Relaxed crystal structures

InSbO4 (Cmmm), relaxed in r2SCAN:
{"group": "Cmmm", "cell": {"a": 6.657, "b": 6.964, "c": 3.187}, "sites": [["Sb", "2a", 0, 0, 0], ["In", "2c", 0.5, 0, 0.5], ["O", "4g", 0.2917, 0, 0], ["O", "4j", 0, 0.1827, 0.5]]}

BiAlO4 (Cmmm), relaxed in r2SCAN:
{"group": "Cmmm", "cell": {"a": 6.465, "b": 6.555, "c": 3.16}, "sites": [["Bi", "2a", 0, 0, 0], ["Al", "2c", 0.5, 0, 0.5], ["O", "4g", 0.3194, 0, 0], ["O", "4j", 0, 0.2118, 0.5]]}
